Relaxed surfaces of CaSnTi2O6 (Pmn21)

Miller indices refer to the conventional cell with roughly a = 7.7 Å, b = 5.5 Å, c = 5.5 Å. A slab's termination, or an adsorbate's site, needn't be the most stable one. Unless it was free, the lattice is the bulk crystal's, which may come from another functional.

A (110) slab (6 Ca, 36 O, 6 Sn and 12 Ti atoms), relaxed in r2SCAN:
60
Lattice="5.6067 0 0 0 9.4671 0 0 0 28.684" pbc="T T F"
Sn 2.172 8.726 7.362
O 0.106 9.052 7.638
O 1.921 6.644 7.94
O 3.554 1.525 8.122
Ti 5.072 0.953 8.678
Ti 2.571 5.624 9.258
O 3.813 4.206 9.538
Ca 0.073 7.455 9.542
O 0.349 2.413 9.593
O 1.873 9.123 9.571
O 0.95 5.153 9.93
Ca 2.54 2.073 10.083
O 3.487 6.957 10.079
O 4.5 9.439 10.156
Ti 5.277 3.85 10.629
Ti 2.745 8.476 11.035
O 4.298 2.761 11.816
O 1.244 7.641 11.806
O 2.751 0.665 12.046
Sn 5.229 0.645 12.114
O 1.51 3.201 12.167
O 5.26 5.306 12.195
Sn 2.655 5.127 12.412
O 4.149 7.992 12.519
Ti 5.54 6.882 13.077
Ti 2.657 2.174 13.241
O 3.255 3.812 14.12
Ca 5.578 3.823 14.14
O 1.536 5.924 14.081
O 4.198 1.12 14.225
O 1.395 1.614 14.46
Ca 2.775 8.378 14.544
O 4.339 6.277 14.603
O 0.451 8.389 14.564
Ti 5.46 0.56 15.443
Ti 2.737 5.319 15.607
O 1.346 4.209 16.165
Sn 5.459 7.074 16.272
O 2.456 6.895 16.489
O 4.314 9 16.518
Sn 2.426 2.089 16.57
O 5.554 2.069 16.638
O 4.047 4.56 16.878
O 1.495 9.44 16.868
Ti 5.548 3.725 17.649
Ti 2.473 8.351 18.055
O 1.697 2.762 18.528
Ca 5.343 0.661 18.601
O 0.684 5.244 18.605
O 3.753 7.048 18.754
O 3.152 0.32 19.091
O 4.676 3.078 19.113
Ca 2.876 4.746 19.142
O 1.01 7.995 19.146
Ti 5.374 6.577 19.426
Ti 2.269 1.781 20.006
O 0.75 1.209 20.562
O 4.724 5.557 20.744
O 2.909 3.149 21.046
Sn 4.976 3.475 21.322
